Relaxed point defects in C4N4S3 (Pbcn)

Each is one defect in a periodic cell, named by the atoms that it adds and removes. Nearby atoms may have rearranged, and its site needn't be the most stable one. Unless it was free, the lattice is the bulk crystal's, which may come from another functional.

S in place of one N atom (C48N47S37, charge -3), loosely relaxed in r2SCAN+rVV10:
132
Lattice="0 0 10.7612 11.3233 0 0 0 16.7021 0" pbc="T T T"
N 1.032 15.806 0.924
S 0.985 2.68 1.049
S 8.39 2.667 0.999
S 0.833 7.336 0.997
N 4.61 7.565 1.039
S 8.568 11.021 1.038
S 4.727 11.052 1.029
S 4.436 2.716 1.066
N 8.367 7.522 1.097
N 8.508 15.848 1.103
N 4.815 15.948 1.136
N 1.815 12.49 1.23
C 0.702 0.107 1.424
N 0.104 4.022 1.384
S 0.792 11.216 1.366
C 8.194 0.183 1.531
N 8.043 4.135 1.452
N 4.262 4.237 1.495
C 4.908 8.573 1.539
N 5.14 12.514 1.459
N 8.851 12.495 1.527
C 4.429 0.238 1.614
C 8.711 8.535 1.558
C 1.264 8.696 1.601
C 0.365 1.353 1.986
C 7.835 1.446 2.063
C 5.262 9.826 2.101
C 9.087 9.786 2.106
C 3.976 1.461 2.169
C 1.565 9.842 2.196
S 2.181 13.403 2.519
S 5.754 13.319 2.643
S 3.453 4.923 2.721
S 7.483 4.932 2.668
S 9.518 13.282 2.705
S 0.258 4.802 2.797
C 11.011 1.367 3.213
C 7.169 1.448 3.298
C 5.959 9.822 3.315
C 9.755 9.781 3.335
C 3.287 1.407 3.39
C 2.26 9.886 3.461
C 10.62 0.124 3.769
C 6.836 0.185 3.846
C 6.356 8.57 3.846
C 2.98 0.149 3.939
N 6.921 4.139 3.885
N 10.639 4.115 3.932
C 10.122 8.526 3.883
N 6.34 12.527 3.856
N 10.025 12.479 3.947
N 2.552 12.636 3.857
C 2.775 8.705 3.996
N 3.571 4.038 4.058
S 2.651 2.718 4.332
N 6.765 7.571 4.284
N 6.553 15.849 4.293
N 10.282 15.828 4.272
S 10.543 2.579 4.361
S 6.607 2.67 4.357
N 10.467 7.52 4.356
S 6.544 11.045 4.368
S 10.316 10.996 4.401
N 2.686 15.833 4.432
N 3.214 7.72 4.457
S 2.515 11.204 4.528
S 8.584 5.644 6.324
S 1.003 5.674 6.326
S 4.842 5.704 6.317
S 4.684 14.047 6.344
S 8.432 14.023 6.396
N 4.856 0.848 6.477
N 8.507 0.85 6.486
N 0.837 9.206 6.523
N 8.413 9.163 6.509
S 0.875 13.995 6.454
N 0.926 0.847 6.57
N 4.867 9.293 6.559
N 5.118 4.242 6.85
N 8.819 4.164 6.815
N 1.223 4.203 6.854
C 8.74 8.12 6.91
C 1.2 8.16 6.884
C 5.098 8.208 6.908
N 8.175 12.547 6.902
N 4.475 12.566 6.854
C 4.499 16.521 6.889
C 8.21 16.51 6.91
N 0.604 12.53 6.984
C 0.632 16.495 6.965
C 1.589 6.891 7.383
C 5.391 6.915 7.413
C 9.105 6.85 7.428
C 4.129 15.259 7.422
C 0.301 15.226 7.502
C 7.871 15.246 7.457
S 1.904 3.397 8.002
S 5.693 3.429 8.041
S 9.432 3.364 8.005
S 3.84 11.778 8.043
S 7.559 11.758 8.097
S 11.309 11.733 8.171
C 2.302 6.885 8.59
C 9.757 6.84 8.67
C 6.03 6.897 8.663
C 10.943 15.225 8.725
C 3.461 15.256 8.652
C 7.198 15.252 8.684
N 2.614 4.188 9.144
C 2.661 8.147 9.129
N 10.03 4.146 9.208
C 10.054 8.118 9.213
C 6.377 8.153 9.226
N 3.208 12.573 9.219
C 3.113 16.526 9.181
C 6.834 16.519 9.212
C 10.543 16.485 9.241
N 6.305 4.202 9.253
N 10.64 12.531 9.331
N 6.937 12.558 9.283
N 10.159 0.806 9.642
N 2.804 0.873 9.579
N 6.508 0.856 9.622
S 2.885 5.659 9.646
N 2.982 9.184 9.552
N 10.278 9.2 9.586
S 10.293 5.607 9.745
N 6.689 9.18 9.679
S 2.905 14.036 9.734
S 6.544 5.68 9.758
S 6.649 14.038 9.762
S 10.398 14.016 9.811

S in place of one N atom (C48N47S37, charge -2, atomic moments summing to 0.6 μB), loosely relaxed in r2SCAN+rVV10:
132
Lattice="0 0 10.7612 11.3233 0 0 0 16.7021 0" pbc="T T T"
S 4.539 2.719 1.005
S 8.383 2.685 1.012
S 4.772 11.008 1.021
S 8.597 11 1.025
N 1.075 15.872 0.963
S 0.915 2.774 1.111
S 1.075 7.165 1.079
N 4.674 7.495 1.077
N 8.432 7.493 1.108
N 4.81 15.929 1.122
N 8.536 15.865 1.112
S 0.844 11.094 1.233
N 11.222 4.028 1.337
N 1.648 12.524 1.319
C 0.727 0.172 1.456
C 8.221 0.196 1.546
N 7.979 4.141 1.457
N 4.267 4.2 1.487
C 4.958 8.523 1.544
N 5.173 12.474 1.452
N 8.895 12.482 1.485
C 4.442 0.241 1.563
C 8.764 8.515 1.556
C 1.227 8.633 1.58
C 0.355 1.401 2.026
C 4.036 1.491 2.095
C 7.849 1.457 2.079
C 5.302 9.786 2.094
C 9.12 9.775 2.101
C 1.561 9.785 2.164
S 2.23 13.303 2.549
S 5.783 13.29 2.632
S 7.387 4.948 2.651
S 11.043 4.921 2.667
S 3.592 5.005 2.657
S 9.551 13.274 2.661
C 11.008 1.378 3.26
C 3.363 1.485 3.322
C 7.171 1.451 3.307
C 5.984 9.792 3.314
C 9.77 9.783 3.34
C 2.237 9.835 3.442
C 10.639 0.122 3.8
N 6.358 12.5 3.849
C 3.029 0.227 3.88
C 6.834 0.188 3.853
N 10.45 4.092 3.914
N 3.15 4.186 3.916
N 6.8 4.15 3.859
C 6.367 8.539 3.857
C 10.131 8.527 3.892
C 2.759 8.639 3.937
N 10.106 12.487 3.891
N 2.555 12.559 3.886
N 6.739 7.53 4.301
N 10.45 7.506 4.348
N 10.307 15.814 4.28
N 6.524 15.857 4.294
S 10.472 2.573 4.377
S 2.77 2.715 4.36
S 6.597 2.668 4.368
N 3.191 7.634 4.361
S 6.553 11.017 4.369
S 10.306 11.008 4.404
N 2.724 15.908 4.352
S 2.394 11.112 4.58
S 4.842 5.734 6.349
S 1.005 5.662 6.351
S 8.584 5.675 6.361
S 8.428 14.028 6.394
S 4.657 14.052 6.371
N 0.995 0.84 6.52
N 4.791 0.872 6.484
N 8.498 0.85 6.472
N 0.817 9.184 6.513
N 8.455 9.172 6.537
N 4.815 9.293 6.541
S 0.867 14.01 6.454
N 8.816 4.179 6.812
N 5.113 4.257 6.845
N 1.241 4.186 6.862
C 1.183 8.147 6.896
C 5.079 8.224 6.918
N 8.176 12.549 6.899
N 4.445 12.572 6.882
C 0.662 16.512 6.948
C 4.463 16.54 6.906
C 8.202 16.514 6.907
C 8.785 8.137 6.954
N 0.606 12.547 6.992
C 1.584 6.885 7.402
C 5.397 6.941 7.433
C 4.109 15.274 7.441
C 9.139 6.863 7.469
C 7.867 15.25 7.457
C 0.308 15.253 7.495
S 1.913 3.387 8.025
S 5.707 3.443 8.033
S 9.428 3.363 7.995
S 7.57 11.748 8.093
S 3.825 11.773 8.072
S 11.321 11.75 8.183
C 2.303 6.89 8.606
C 9.806 6.835 8.701
C 6.051 6.922 8.673
C 3.442 15.27 8.673
C 7.199 15.254 8.686
C 10.951 15.26 8.719
N 2.645 4.187 9.147
C 2.656 8.153 9.145
N 10.027 4.129 9.204
N 6.318 4.222 9.239
C 6.401 8.176 9.237
C 3.097 16.538 9.209
C 6.833 16.518 9.22
C 10.562 16.523 9.238
C 10.147 8.096 9.257
N 3.203 12.572 9.255
N 6.951 12.554 9.277
N 10.663 12.558 9.344
N 6.501 0.848 9.645
N 10.19 0.844 9.649
N 2.795 0.882 9.623
S 2.921 5.663 9.638
N 2.972 9.189 9.575
N 10.412 9.162 9.645
S 6.584 5.695 9.743
N 6.715 9.201 9.691
S 2.893 14.044 9.743
S 10.318 5.581 9.758
S 6.659 14.031 9.76
S 10.411 14.048 9.806
